Relaxed structures from a DFT study of an adlayer of CH on Ru(10-15)

They can include metastable forms and reference structures, such as a clean host or a free molecule. Learned potentials proposed many of the starting structures, and made any amorphous part.

A slab (C17H17Ru80), relaxed in rev-vdW-DF2 with the first 40 atoms held:
114
Lattice="12.5651 0 0 -1.1695 10.7792 0 0 0 25" pbc="T T F"
Ru 6.883 0.747 6
Ru 6.591 3.442 6
Ru 6.299 6.136 6
Ru 6.006 8.831 6
Ru 0.308 0.034 6.134
Ru 0.016 2.728 6.134
Ru -0.276 5.423 6.134
Ru -0.569 8.118 6.134
Ru 4.544 1.856 6.803
Ru 4.252 4.551 6.803
Ru 3.96 7.246 6.803
Ru 3.667 9.941 6.803
Ru 10.535 1.143 6.937
Ru 10.242 3.838 6.937
Ru 9.95 6.533 6.937
Ru 9.657 9.227 6.937
Ru 2.498 0.271 7.607
Ru 2.205 2.966 7.607
Ru 1.913 5.661 7.607
Ru 1.621 8.355 7.607
Ru 8.196 2.252 7.741
Ru 7.903 4.947 7.741
Ru 7.611 7.642 7.741
Ru 7.318 10.337 7.741
Ru 0.159 1.381 8.411
Ru -0.134 4.075 8.411
Ru -0.426 6.77 8.411
Ru -0.718 9.465 8.411
Ru 6.149 0.667 8.544
Ru 5.857 3.362 8.544
Ru 5.564 6.057 8.544
Ru 5.272 8.752 8.544
Ru 10.385 2.49 9.214
Ru 10.092 5.185 9.214
Ru 9.8 7.88 9.214
Ru 9.508 10.574 9.214
Ru 3.81 1.777 9.348
Ru 3.518 4.471 9.348
Ru 3.225 7.166 9.348
Ru 2.933 9.861 9.348
Ru 8.347 0.915 9.952
Ru 8.049 3.6 9.972
Ru 7.757 6.294 9.972
Ru 7.472 8.981 9.953
Ru 1.77 0.191 10.12
Ru 1.474 2.887 10.118
Ru 1.187 5.583 10.116
Ru 0.887 8.276 10.119
Ru 6 1.986 10.775
Ru 5.701 4.707 10.811
Ru 5.409 7.432 10.774
Ru 5.153 10.101 10.809
Ru 11.962 1.294 10.891
Ru 11.658 3.995 10.898
Ru 11.37 6.681 10.899
Ru 11.088 9.383 10.893
Ru 3.936 0.421 11.726
Ru 3.639 3.119 11.732
Ru 3.347 5.813 11.727
Ru 3.054 8.522 11.727
Ru 9.72 2.417 11.836
Ru 9.136 7.808 11.838
Ru 8.811 10.498 11.799
Ru 9.404 5.11 11.991
Ru 1.662 1.528 12.403
Ru 1.367 4.23 12.399
Ru 1.079 6.942 12.403
Ru 0.791 9.64 12.409
Ru 7.6 0.847 12.512
Ru 6.729 8.886 12.51
Ru 7.258 3.534 12.601
Ru 6.968 6.189 12.601
C 10.225 1.088 13.3
C 3.467 1.732 13.27
Ru 11.927 2.635 13.261
C 3.149 4.433 13.273
Ru 11.654 5.353 13.301
C 2.883 7.134 13.265
Ru 11.341 8.063 13.264
C 9.346 9.214 13.301
C 2.623 9.829 13.274
Ru 10.984 10.732 13.257
C 10.166 3.737 13.361
C 9.854 6.615 13.363
Ru 5.512 1.932 13.493
Ru 5.167 4.65 13.547
Ru 4.921 7.382 13.49
Ru 4.689 10.052 13.497
C 8.158 4.975 13.584
C 0.666 1.399 14.16
C 0.413 4.112 14.169
C 0.123 6.846 14.17
C -0.215 9.551 14.162
H 9.786 1.05 14.311
H 8.908 9.157 14.311
C 6.842 0.746 14.408
H 3.421 1.714 14.388
H 9.726 3.579 14.356
H 3.128 4.436 14.398
H 9.391 6.673 14.358
H 2.843 7.138 14.383
C 5.966 8.825 14.407
H 2.548 9.823 14.388
C 6.387 3.389 14.491
C 6.087 6.145 14.49
H 8.417 5.005 14.647
H 1.133 1.428 15.156
H 0.898 4.137 15.156
H 0.599 6.923 15.159
H 0.244 9.623 15.159
H 7.399 0.822 15.354
H 6.925 3.435 15.45
H 6.621 6.217 15.449
H 6.526 8.869 15.353

A slab (C17H17Ru80), relaxed in rev-vdW-DF2 with the first 40 atoms held:
114
Lattice="12.5651 0 0 -1.1695 10.7792 0 0 0 25" pbc="T T F"
Ru 6.883 0.747 6
Ru 6.591 3.442 6
Ru 6.299 6.136 6
Ru 6.006 8.831 6
Ru 0.308 0.034 6.134
Ru 0.016 2.728 6.134
Ru -0.276 5.423 6.134
Ru -0.569 8.118 6.134
Ru 4.544 1.856 6.803
Ru 4.252 4.551 6.803
Ru 3.96 7.246 6.803
Ru 3.667 9.941 6.803
Ru 10.535 1.143 6.937
Ru 10.242 3.838 6.937
Ru 9.95 6.533 6.937
Ru 9.657 9.227 6.937
Ru 2.498 0.271 7.607
Ru 2.205 2.966 7.607
Ru 1.913 5.661 7.607
Ru 1.621 8.355 7.607
Ru 8.196 2.252 7.741
Ru 7.903 4.947 7.741
Ru 7.611 7.642 7.741
Ru 7.318 10.337 7.741
Ru 0.159 1.381 8.411
Ru -0.134 4.075 8.411
Ru -0.426 6.77 8.411
Ru -0.718 9.465 8.411
Ru 6.149 0.667 8.544
Ru 5.857 3.362 8.544
Ru 5.564 6.057 8.544
Ru 5.272 8.752 8.544
Ru 10.385 2.49 9.214
Ru 10.092 5.185 9.214
Ru 9.8 7.88 9.214
Ru 9.508 10.574 9.214
Ru 3.81 1.777 9.348
Ru 3.518 4.471 9.348
Ru 3.225 7.166 9.348
Ru 2.933 9.861 9.348
Ru 8.337 0.906 9.959
Ru 8.052 3.591 9.985
Ru 7.757 6.304 9.985
Ru 7.459 8.987 9.96
Ru 1.761 0.19 10.113
Ru 1.472 2.883 10.113
Ru 1.19 5.583 10.113
Ru 0.884 8.279 10.113
Ru 5.987 2.002 10.779
Ru 5.707 4.708 10.807
Ru 5.404 7.415 10.776
Ru 5.141 10.101 10.808
Ru 11.958 1.296 10.892
Ru 11.653 3.998 10.897
Ru 11.364 6.678 10.899
Ru 11.084 9.38 10.893
Ru 3.937 0.421 11.714
Ru 3.638 3.118 11.715
Ru 3.35 5.817 11.712
Ru 3.058 8.52 11.711
Ru 9.696 2.423 11.828
Ru 9.114 7.797 11.829
Ru 8.783 10.496 11.793
Ru 9.398 5.109 12.019
Ru 1.648 1.525 12.394
Ru 1.36 4.229 12.406
Ru 1.073 6.941 12.408
Ru 0.774 9.64 12.398
Ru 7.591 0.852 12.579
Ru 7.24 3.554 12.62
Ru 6.957 6.166 12.619
Ru 6.721 8.881 12.578
Ru 11.968 2.685 13.245
Ru 11.392 8.026 13.249
Ru 11.06 10.74 13.2
C 9.476 1.027 13.259
C 3.446 1.732 13.257
C 3.141 4.433 13.256
Ru 11.665 5.355 13.314
C 2.87 7.134 13.251
C 8.601 9.113 13.258
C 2.594 9.822 13.26
C 10.188 3.7 13.363
C 9.869 6.656 13.363
Ru 5.48 1.936 13.492
Ru 4.895 7.371 13.493
Ru 4.642 10.047 13.498
Ru 5.146 4.649 13.552
C 8.168 4.976 13.613
C 0.634 1.406 14.164
C 0.437 4.132 14.192
C 0.15 6.834 14.191
C -0.244 9.539 14.166
H 9.717 1.045 14.333
H 8.838 9.147 14.333
C 6.788 0.741 14.436
H 3.406 1.718 14.377
H 9.753 3.557 14.365
H 3.142 4.433 14.386
H 9.413 6.703 14.365
H 2.853 7.145 14.374
C 5.913 8.82 14.436
H 2.53 9.815 14.377
C 6.369 3.389 14.496
C 6.073 6.14 14.496
H 8.429 5.004 14.676
H 1.123 1.441 15.15
H 0.935 4.166 15.173
H 0.642 6.905 15.173
H 0.24 9.612 15.152
H 7.303 0.811 15.405
H 6.431 8.864 15.405
H 6.89 3.427 15.463
H 6.591 6.213 15.463

A slab (C17H17Ru80), relaxed in rev-vdW-DF2 with the first 40 atoms held:
114
Lattice="12.5651 0 0 -1.1695 10.7792 0 0 0 25" pbc="T T F"
Ru 6.883 0.747 6
Ru 6.591 3.442 6
Ru 6.299 6.136 6
Ru 6.006 8.831 6
Ru 0.308 0.034 6.134
Ru 0.016 2.728 6.134
Ru -0.276 5.423 6.134
Ru -0.569 8.118 6.134
Ru 4.544 1.856 6.803
Ru 4.252 4.551 6.803
Ru 3.96 7.246 6.803
Ru 3.667 9.941 6.803
Ru 10.535 1.143 6.937
Ru 10.242 3.838 6.937
Ru 9.95 6.533 6.937
Ru 9.657 9.227 6.937
Ru 2.498 0.271 7.607
Ru 2.205 2.966 7.607
Ru 1.913 5.661 7.607
Ru 1.621 8.355 7.607
Ru 8.196 2.252 7.741
Ru 7.903 4.947 7.741
Ru 7.611 7.642 7.741
Ru 7.318 10.337 7.741
Ru 0.159 1.381 8.411
Ru -0.134 4.075 8.411
Ru -0.426 6.77 8.411
Ru -0.718 9.465 8.411
Ru 6.149 0.667 8.544
Ru 5.857 3.362 8.544
Ru 5.564 6.057 8.544
Ru 5.272 8.752 8.544
Ru 10.385 2.49 9.214
Ru 10.092 5.185 9.214
Ru 9.8 7.88 9.214
Ru 9.508 10.574 9.214
Ru 3.81 1.777 9.348
Ru 3.518 4.471 9.348
Ru 3.225 7.166 9.348
Ru 2.933 9.861 9.348
Ru 8.335 0.894 9.959
Ru 8.037 3.597 9.965
Ru 7.748 6.303 9.976
Ru 7.447 8.989 9.952
Ru 1.776 0.19 10.129
Ru 1.491 2.885 10.121
Ru 1.194 5.587 10.123
Ru 0.902 8.282 10.127
Ru 6.003 2.006 10.807
Ru 5.713 4.709 10.821
Ru 5.407 7.398 10.798
Ru 5.136 10.116 10.828
Ru 11.959 1.296 10.891
Ru 11.661 3.988 10.883
Ru 11.382 6.687 10.89
Ru 11.091 9.386 10.895
Ru 3.926 0.437 11.768
Ru 9.682 2.403 11.791
Ru 3.662 3.146 11.811
Ru 9.415 5.12 11.802
Ru 3.37 5.796 11.814
Ru 9.088 7.792 11.781
Ru 3.057 8.502 11.771
Ru 8.787 10.499 11.787
Ru 1.626 1.535 12.427
Ru 1.321 4.228 12.396
Ru 1.043 6.937 12.427
Ru 0.77 9.628 12.408
Ru 7.365 3.529 12.51
Ru 7.055 6.196 12.5
Ru 7.595 0.897 12.569
Ru 6.719 8.876 12.585
Ru 11.304 8.006 13.222
C 8.589 9.1 13.244
Ru 10.995 10.771 13.224
C 10.246 1.069 13.293
C 3.474 1.741 13.291
Ru 11.839 2.65 13.254
C 9.956 3.788 13.29
C 3.066 4.422 13.287
Ru 11.569 5.338 13.256
C 9.709 6.558 13.297
C 2.886 7.13 13.293
C 2.604 9.827 13.291
Ru 4.669 10.059 13.524
Ru 5.518 1.972 13.627
Ru 4.93 7.351 13.625
Ru 5.253 4.661 13.719
C 7.237 4.876 13.978
C -0.31 9.512 14.137
C 0.613 1.441 14.168
C 0.322 4.116 14.157
C 0.041 6.808 14.173
H 9.781 1.04 14.295
H 9.506 3.721 14.293
H 9.232 6.505 14.29
H 8.852 9.126 14.312
H 3.293 1.702 14.385
H 3.122 4.429 14.397
H 2.716 7.133 14.39
H 2.509 9.82 14.403
C 6.862 0.749 14.45
C 5.965 8.841 14.465
H 7.796 4.93 14.924
C 5.704 3.228 15.013
C 5.4 6.159 15.005
H 0.796 4.158 15.149
H 0.158 9.564 15.132
H 1.077 1.494 15.166
H 0.508 6.862 15.169
H 7.416 0.761 15.402
H 6.497 8.942 15.422
H 6.187 3.255 16.004
H 5.884 6.238 15.993

A slab (C17H17Ru80), relaxed in rev-vdW-DF2 with the first 40 atoms held:
114
Lattice="12.5651 0 0 -1.1695 10.7792 0 0 0 25" pbc="T T F"
Ru 6.883 0.747 6
Ru 6.591 3.442 6
Ru 6.299 6.136 6
Ru 6.006 8.831 6
Ru 0.308 0.034 6.134
Ru 0.016 2.728 6.134
Ru -0.276 5.423 6.134
Ru -0.569 8.118 6.134
Ru 4.544 1.856 6.803
Ru 4.252 4.551 6.803
Ru 3.96 7.246 6.803
Ru 3.667 9.941 6.803
Ru 10.535 1.143 6.937
Ru 10.242 3.838 6.937
Ru 9.95 6.533 6.937
Ru 9.657 9.227 6.937
Ru 2.498 0.271 7.607
Ru 2.205 2.966 7.607
Ru 1.913 5.661 7.607
Ru 1.621 8.355 7.607
Ru 8.196 2.252 7.741
Ru 7.903 4.947 7.741
Ru 7.611 7.642 7.741
Ru 7.318 10.337 7.741
Ru 0.159 1.381 8.411
Ru -0.134 4.075 8.411
Ru -0.426 6.77 8.411
Ru -0.718 9.465 8.411
Ru 6.149 0.667 8.544
Ru 5.857 3.362 8.544
Ru 5.564 6.057 8.544
Ru 5.272 8.752 8.544
Ru 10.385 2.49 9.214
Ru 10.092 5.185 9.214
Ru 9.8 7.88 9.214
Ru 9.508 10.574 9.214
Ru 3.81 1.777 9.348
Ru 3.518 4.471 9.348
Ru 3.225 7.166 9.348
Ru 2.933 9.861 9.348
Ru 8.335 0.913 9.954
Ru 8.054 3.593 9.984
Ru 7.755 6.296 9.975
Ru 7.473 8.99 9.964
Ru 1.766 0.196 10.115
Ru 1.47 2.882 10.114
Ru 1.188 5.584 10.115
Ru 0.889 8.275 10.116
Ru 5.986 1.999 10.774
Ru 5.704 4.712 10.81
Ru 5.409 7.422 10.77
Ru 5.143 10.09 10.803
Ru 11.968 1.295 10.896
Ru 11.652 3.998 10.897
Ru 11.368 6.681 10.903
Ru 11.08 9.38 10.891
Ru 3.941 0.418 11.719
Ru 3.641 3.12 11.719
Ru 3.35 5.817 11.721
Ru 3.055 8.52 11.716
Ru 9.696 2.422 11.822
Ru 8.798 10.487 11.798
Ru 9.132 7.824 11.856
Ru 9.403 5.105 12.007
Ru 1.667 1.532 12.377
Ru 1.362 4.231 12.404
Ru 1.081 6.94 12.4
Ru 0.784 9.64 12.413
Ru 6.708 8.854 12.51
Ru 7.581 0.839 12.557
Ru 7.242 3.549 12.612
Ru 6.964 6.187 12.613
C 9.432 1.018 13.245
Ru 11.97 2.683 13.239
Ru 11.044 10.703 13.232
C 3.455 1.733 13.264
C 3.145 4.433 13.263
Ru 11.66 5.36 13.308
C 2.879 7.136 13.259
Ru 11.351 8.065 13.272
C 9.419 9.266 13.32
C 2.61 9.823 13.267
C 10.187 3.691 13.361
C 9.858 6.618 13.368
Ru 5.487 1.933 13.493
Ru 5.156 4.648 13.55
Ru 4.912 7.373 13.5
Ru 4.667 10.038 13.496
C 8.163 4.974 13.597
C 0.636 1.402 14.146
C 0.434 4.135 14.187
C 0.132 6.848 14.172
C -0.183 9.542 14.178
H 9.698 1.037 14.312
H 8.954 9.188 14.318
C 6.794 0.737 14.431
H 3.402 1.72 14.383
H 9.749 3.557 14.362
H 3.139 4.431 14.39
H 9.397 6.681 14.365
H 2.846 7.145 14.38
C 5.963 8.816 14.407
H 2.554 9.815 14.383
C 6.38 3.387 14.492
C 6.073 6.136 14.503
H 8.424 5 14.66
H 1.127 1.437 15.129
H 0.927 4.17 15.17
H 0.616 6.926 15.157
H 0.283 9.611 15.172
H 7.327 0.811 15.39
H 6.517 8.868 15.356
H 6.909 3.427 15.456
H 6.603 6.205 15.464

A slab (C18H18Ru80), relaxed in rev-vdW-DF2 with the first 40 atoms held:
116
Lattice="12.5651 0 0 -1.1695 10.7792 0 0 0 25" pbc="T T F"
Ru 6.883 0.747 6
Ru 6.591 3.442 6
Ru 6.299 6.136 6
Ru 6.006 8.831 6
Ru 0.308 0.034 6.134
Ru 0.016 2.728 6.134
Ru -0.276 5.423 6.134
Ru -0.569 8.118 6.134
Ru 4.544 1.856 6.803
Ru 4.252 4.551 6.803
Ru 3.96 7.246 6.803
Ru 3.667 9.941 6.803
Ru 10.535 1.143 6.937
Ru 10.242 3.838 6.937
Ru 9.95 6.533 6.937
Ru 9.657 9.227 6.937
Ru 2.498 0.271 7.607
Ru 2.205 2.966 7.607
Ru 1.913 5.661 7.607
Ru 1.621 8.355 7.607
Ru 8.196 2.252 7.741
Ru 7.903 4.947 7.741
Ru 7.611 7.642 7.741
Ru 7.318 10.337 7.741
Ru 0.159 1.381 8.411
Ru -0.134 4.075 8.411
Ru -0.426 6.77 8.411
Ru -0.718 9.465 8.411
Ru 6.149 0.667 8.544
Ru 5.857 3.362 8.544
Ru 5.564 6.057 8.544
Ru 5.272 8.752 8.544
Ru 10.385 2.49 9.214
Ru 10.092 5.185 9.214
Ru 9.8 7.88 9.214
Ru 9.508 10.574 9.214
Ru 3.81 1.777 9.348
Ru 3.518 4.471 9.348
Ru 3.225 7.166 9.348
Ru 2.933 9.861 9.348
Ru 8.355 0.906 9.957
Ru 8.053 3.608 9.981
Ru 7.757 6.295 9.981
Ru 7.47 8.981 9.98
Ru 1.765 0.19 10.108
Ru 1.476 2.887 10.107
Ru 1.184 5.582 10.105
Ru 0.888 8.276 10.107
Ru 6.012 1.992 10.764
Ru 5.701 4.686 10.786
Ru 5.403 7.424 10.786
Ru 5.129 10.123 10.764
Ru 11.969 1.297 10.889
Ru 11.663 3.993 10.894
Ru 11.35 6.684 10.909
Ru 11.083 9.379 10.897
Ru 3.948 0.431 11.694
Ru 3.662 3.117 11.7
Ru 3.364 5.815 11.7
Ru 3.071 8.52 11.698
Ru 9.729 2.417 11.85
Ru 8.852 10.503 11.851
Ru 9.439 5.098 12.032
Ru 9.144 7.824 12.033
Ru 1.694 1.544 12.38
Ru 1.388 4.223 12.377
Ru 1.092 6.936 12.373
Ru 0.812 9.646 12.386
Ru 7.6 0.824 12.501
Ru 7.265 3.554 12.601
Ru 6.687 8.866 12.599
Ru 6.961 6.208 12.716
C 3.147 4.43 13.249
C 2.852 7.13 13.245
C 2.607 9.831 13.248
C 10.257 1.111 13.317
C 3.485 1.736 13.253
Ru 11.959 2.638 13.259
Ru 11.723 5.331 13.302
Ru 11.426 8.085 13.304
Ru 11.079 10.762 13.26
C 10.191 3.718 13.387
C 10.022 6.541 13.415
C 9.584 9.332 13.388
Ru 5.526 1.935 13.472
Ru 5.143 4.623 13.533
Ru 4.844 7.367 13.53
Ru 4.641 10.076 13.471
C 8.181 4.949 13.617
C 7.883 7.701 13.616
C 0.731 1.441 14.162
C 0.471 4.092 14.17
C 0.189 6.835 14.174
C -0.117 9.575 14.172
H 9.831 1.065 14.333
C 6.847 0.743 14.387
H 3.442 1.718 14.371
H 9.757 3.563 14.384
H 3.148 4.422 14.377
H 9.626 6.498 14.438
H 2.852 7.143 14.374
H 9.124 9.392 14.384
H 2.568 9.837 14.367
C 6.387 3.387 14.48
C 5.793 8.841 14.479
C 5.969 6.102 14.552
H 8.439 4.972 14.682
H 8.138 7.734 14.682
H 1.213 1.494 15.149
H 0.972 4.104 15.149
H 0.702 6.889 15.146
H 0.369 9.67 15.154
H 7.385 0.801 15.346
H 6.908 3.436 15.448
H 6.312 8.904 15.446
H 6.476 6.158 15.527

A slab (C18H18Ru80), relaxed in rev-vdW-DF2 with the first 40 atoms held:
116
Lattice="12.5651 0 0 -1.1695 10.7792 0 0 0 25" pbc="T T F"
Ru 6.883 0.747 6
Ru 6.591 3.442 6
Ru 6.299 6.136 6
Ru 6.006 8.831 6
Ru 0.308 0.034 6.134
Ru 0.016 2.728 6.134
Ru -0.276 5.423 6.134
Ru -0.569 8.118 6.134
Ru 4.544 1.856 6.803
Ru 4.252 4.551 6.803
Ru 3.96 7.246 6.803
Ru 3.667 9.941 6.803
Ru 10.535 1.143 6.937
Ru 10.242 3.838 6.937
Ru 9.95 6.533 6.937
Ru 9.657 9.227 6.937
Ru 2.498 0.271 7.607
Ru 2.205 2.966 7.607
Ru 1.913 5.661 7.607
Ru 1.621 8.355 7.607
Ru 8.196 2.252 7.741
Ru 7.903 4.947 7.741
Ru 7.611 7.642 7.741
Ru 7.318 10.337 7.741
Ru 0.159 1.381 8.411
Ru -0.134 4.075 8.411
Ru -0.426 6.77 8.411
Ru -0.718 9.465 8.411
Ru 6.149 0.667 8.544
Ru 5.857 3.362 8.544
Ru 5.564 6.057 8.544
Ru 5.272 8.752 8.544
Ru 10.385 2.49 9.214
Ru 10.092 5.185 9.214
Ru 9.8 7.88 9.214
Ru 9.508 10.574 9.214
Ru 3.81 1.777 9.348
Ru 3.518 4.471 9.348
Ru 3.225 7.166 9.348
Ru 2.933 9.861 9.348
Ru 8.34 0.905 9.956
Ru 8.057 3.601 9.994
Ru 7.757 6.295 9.986
Ru 7.472 8.989 9.993
Ru 1.76 0.194 10.103
Ru 1.471 2.882 10.104
Ru 1.187 5.584 10.104
Ru 0.89 8.275 10.104
Ru 6 2.002 10.764
Ru 5.702 4.693 10.787
Ru 5.409 7.419 10.784
Ru 5.12 10.111 10.764
Ru 11.974 1.297 10.893
Ru 11.657 3.995 10.894
Ru 11.347 6.684 10.914
Ru 11.076 9.376 10.897
Ru 3.951 0.429 11.684
Ru 3.662 3.12 11.689
Ru 3.364 5.817 11.693
Ru 3.07 8.516 11.688
Ru 9.699 2.422 11.832
Ru 8.824 10.493 11.833
Ru 9.436 5.089 12.05
Ru 9.139 7.832 12.051
Ru 1.696 1.545 12.357
Ru 1.383 4.223 12.384
Ru 1.09 6.935 12.374
Ru 0.805 9.645 12.391
Ru 7.582 0.822 12.553
Ru 7.249 3.572 12.613
Ru 6.677 8.845 12.611
Ru 6.965 6.209 12.736
C 3.471 1.735 13.247
Ru 12.002 2.683 13.238
C 3.144 4.431 13.239
C 2.849 7.129 13.238
C 2.594 9.826 13.24
Ru 11.132 10.729 13.24
C 9.42 1.022 13.254
Ru 11.728 5.335 13.31
Ru 11.431 8.083 13.313
C 10.213 3.664 13.384
C 10.025 6.541 13.421
C 9.593 9.391 13.386
Ru 5.494 1.94 13.475
Ru 5.132 4.627 13.538
Ru 4.835 7.362 13.537
Ru 4.613 10.063 13.473
C 8.189 4.944 13.637
C 7.89 7.707 13.637
C 0.696 1.438 14.151
C 0.493 4.112 14.187
C 0.195 6.836 14.178
C -0.092 9.561 14.189
H 9.694 1.052 14.318
C 6.787 0.737 14.414
H 3.42 1.72 14.367
H 9.782 3.532 14.388
H 3.159 4.421 14.37
H 9.637 6.498 14.449
H 2.857 7.144 14.369
H 9.143 9.428 14.39
H 2.575 9.832 14.362
C 6.378 3.388 14.482
C 5.787 8.838 14.48
C 5.961 6.101 14.564
H 8.45 4.96 14.702
H 8.146 7.747 14.702
H 1.203 1.495 15.126
H 0.715 6.89 15.146
H 0.998 4.131 15.164
H 0.402 9.651 15.168
H 7.305 0.794 15.382
H 6.892 3.431 15.453
H 6.458 6.156 15.544
H 6.297 8.905 15.451

A slab (C18H18Ru80), relaxed in rev-vdW-DF2 with the first 40 atoms held:
116
Lattice="12.5651 0 0 -1.1695 10.7792 0 0 0 25" pbc="T T F"
Ru 6.883 0.747 6
Ru 6.591 3.442 6
Ru 6.299 6.136 6
Ru 6.006 8.831 6
Ru 0.308 0.034 6.134
Ru 0.016 2.728 6.134
Ru -0.276 5.423 6.134
Ru -0.569 8.118 6.134
Ru 4.544 1.856 6.803
Ru 4.252 4.551 6.803
Ru 3.96 7.246 6.803
Ru 3.667 9.941 6.803
Ru 10.535 1.143 6.937
Ru 10.242 3.838 6.937
Ru 9.95 6.533 6.937
Ru 9.657 9.227 6.937
Ru 2.498 0.271 7.607
Ru 2.205 2.966 7.607
Ru 1.913 5.661 7.607
Ru 1.621 8.355 7.607
Ru 8.196 2.252 7.741
Ru 7.903 4.947 7.741
Ru 7.611 7.642 7.741
Ru 7.318 10.337 7.741
Ru 0.159 1.381 8.411
Ru -0.134 4.075 8.411
Ru -0.426 6.77 8.411
Ru -0.718 9.465 8.411
Ru 6.149 0.667 8.544
Ru 5.857 3.362 8.544
Ru 5.564 6.057 8.544
Ru 5.272 8.752 8.544
Ru 10.385 2.49 9.214
Ru 10.092 5.185 9.214
Ru 9.8 7.88 9.214
Ru 9.508 10.574 9.214
Ru 3.81 1.777 9.348
Ru 3.518 4.471 9.348
Ru 3.225 7.166 9.348
Ru 2.933 9.861 9.348
Ru 8.351 0.916 9.976
Ru 8.061 3.591 9.977
Ru 7.766 6.305 9.976
Ru 7.476 8.981 9.977
Ru 1.77 0.192 10.106
Ru 1.473 2.887 10.104
Ru 1.185 5.582 10.106
Ru 0.888 8.276 10.104
Ru 5.977 2.013 10.754
Ru 5.722 4.709 10.798
Ru 5.392 7.402 10.754
Ru 5.137 10.099 10.798
Ru 11.96 1.292 10.896
Ru 11.667 3.996 10.896
Ru 11.375 6.682 10.896
Ru 11.082 9.386 10.896
Ru 3.954 0.425 11.691
Ru 3.661 3.127 11.694
Ru 3.37 5.814 11.691
Ru 3.076 8.517 11.694
Ru 9.757 2.421 11.888
Ru 9.173 7.811 11.888
Ru 9.427 5.112 12.003
Ru 8.842 10.502 12.003
Ru 1.692 1.542 12.376
Ru 1.397 4.245 12.377
Ru 1.107 6.931 12.376
Ru 0.812 9.635 12.377
Ru 7.569 0.798 12.597
Ru 7.272 3.538 12.597
Ru 6.984 6.188 12.597
Ru 6.687 8.928 12.597
C 3.464 1.739 13.241
C 3.171 4.434 13.248
C 2.879 7.129 13.241
C 2.586 9.824 13.248
Ru 12.008 2.664 13.27
Ru 11.693 5.357 13.3
Ru 11.423 8.053 13.27
Ru 11.108 10.747 13.3
C 10.486 1.211 13.385
C 10.21 3.759 13.385
C 9.901 6.601 13.385
C 9.625 9.149 13.385
Ru 5.478 1.958 13.46
Ru 5.178 4.652 13.526
Ru 4.893 7.348 13.46
Ru 4.594 10.042 13.526
C 8.177 4.977 13.584
C 7.592 10.367 13.584
C 0.773 1.437 14.17
C 0.476 4.147 14.172
C 0.188 6.827 14.17
C -0.109 9.537 14.171
H 10.019 1.27 14.378
H 3.452 1.739 14.364
H 9.766 3.602 14.377
H 3.155 4.433 14.374
H 9.434 6.66 14.378
H 2.867 7.128 14.364
H 9.181 8.991 14.377
H 2.57 9.823 14.374
C 6.686 0.757 14.467
C 6.399 3.391 14.467
C 6.101 6.146 14.467
C 5.815 8.781 14.467
H 8.426 5.004 14.65
H 7.841 10.393 14.65
H 1.27 1.499 15.15
H 0.685 6.889 15.15
H 0.975 4.193 15.151
H 0.391 9.583 15.15
H 7.195 0.842 15.438
H 6.914 3.417 15.439
H 6.61 6.231 15.438
H 6.329 8.807 15.439

A slab (C18H18Ru80), relaxed in rev-vdW-DF2 with the first 40 atoms held:
116
Lattice="12.5651 0 0 -1.1695 10.7792 0 0 0 25" pbc="T T F"
Ru 6.883 0.747 6
Ru 6.591 3.442 6
Ru 6.299 6.136 6
Ru 6.006 8.831 6
Ru 0.308 0.034 6.134
Ru 0.016 2.728 6.134
Ru -0.276 5.423 6.134
Ru -0.569 8.118 6.134
Ru 4.544 1.856 6.803
Ru 4.252 4.551 6.803
Ru 3.96 7.246 6.803
Ru 3.667 9.941 6.803
Ru 10.535 1.143 6.937
Ru 10.242 3.838 6.937
Ru 9.95 6.533 6.937
Ru 9.657 9.227 6.937
Ru 2.498 0.271 7.607
Ru 2.205 2.966 7.607
Ru 1.913 5.661 7.607
Ru 1.621 8.355 7.607
Ru 8.196 2.252 7.741
Ru 7.903 4.947 7.741
Ru 7.611 7.642 7.741
Ru 7.318 10.337 7.741
Ru 0.159 1.381 8.411
Ru -0.134 4.075 8.411
Ru -0.426 6.77 8.411
Ru -0.718 9.465 8.411
Ru 6.149 0.667 8.544
Ru 5.857 3.362 8.544
Ru 5.564 6.057 8.544
Ru 5.272 8.752 8.544
Ru 10.385 2.49 9.214
Ru 10.092 5.185 9.214
Ru 9.8 7.88 9.214
Ru 9.508 10.574 9.214
Ru 3.81 1.777 9.348
Ru 3.518 4.471 9.348
Ru 3.225 7.166 9.348
Ru 2.933 9.861 9.348
Ru 8.335 0.905 9.975
Ru 8.043 3.596 9.975
Ru 7.748 6.285 9.976
Ru 7.454 8.997 9.976
Ru 1.779 0.193 10.114
Ru 1.487 2.891 10.114
Ru 1.192 5.577 10.108
Ru 0.9 8.283 10.111
Ru 5.999 2.013 10.816
Ru 5.694 4.732 10.776
Ru 5.444 7.406 10.815
Ru 5.114 10.074 10.776
Ru 11.957 1.306 10.891
Ru 11.672 3.984 10.895
Ru 11.376 6.685 10.877
Ru 11.1 9.384 10.885
Ru 3.948 0.416 11.747
Ru 3.653 3.131 11.744
Ru 9.43 5.109 11.822
Ru 3.386 5.847 11.777
Ru 9.138 7.809 11.801
Ru 3.098 8.493 11.781
Ru 8.844 10.504 11.824
Ru 9.691 2.413 11.987
Ru 1.671 1.539 12.398
Ru 1.375 4.242 12.389
Ru 1.057 6.94 12.37
Ru 0.79 9.62 12.39
Ru 7.098 6.211 12.514
Ru 6.8 8.931 12.512
Ru 7.561 0.817 12.619
Ru 7.267 3.517 12.62
Ru 11.632 5.371 13.249
Ru 11.303 8.038 13.246
Ru 11.053 10.723 13.246
C 3.453 1.739 13.278
Ru 11.947 2.655 13.288
C 3.183 4.445 13.272
C 9.695 6.505 13.297
C 2.798 7.119 13.256
C 9.405 9.199 13.297
C 2.601 9.818 13.277
C 10.461 1.042 13.358
C 10.148 3.918 13.353
Ru 5.471 1.957 13.556
C 8.455 2.281 13.593
Ru 5.202 4.68 13.607
Ru 4.623 10.02 13.61
Ru 4.973 7.357 13.711
C 6.955 7.572 13.957
C 0.711 1.42 14.161
C 0.41 4.149 14.154
C 0.085 6.85 14.154
C -0.206 9.491 14.151
H 10.018 0.876 14.35
H 9.685 3.985 14.348
H 9.254 6.427 14.304
H 8.961 9.179 14.305
H 3.425 1.739 14.403
H 3.023 4.425 14.371
H 2.863 7.124 14.367
H 2.426 9.802 14.373
C 6.726 0.717 14.513
C 6.43 3.44 14.513
H 8.735 2.311 14.651
H 7.511 7.633 14.905
C 5.407 5.936 14.999
C 5.087 8.837 15.003
H 0.892 4.227 15.14
H 0.565 6.913 15.141
H 0.272 9.534 15.141
H 1.19 1.444 15.151
H 7.232 0.812 15.485
H 6.945 3.457 15.485
H 5.886 5.945 15.992
H 5.558 8.93 15.996
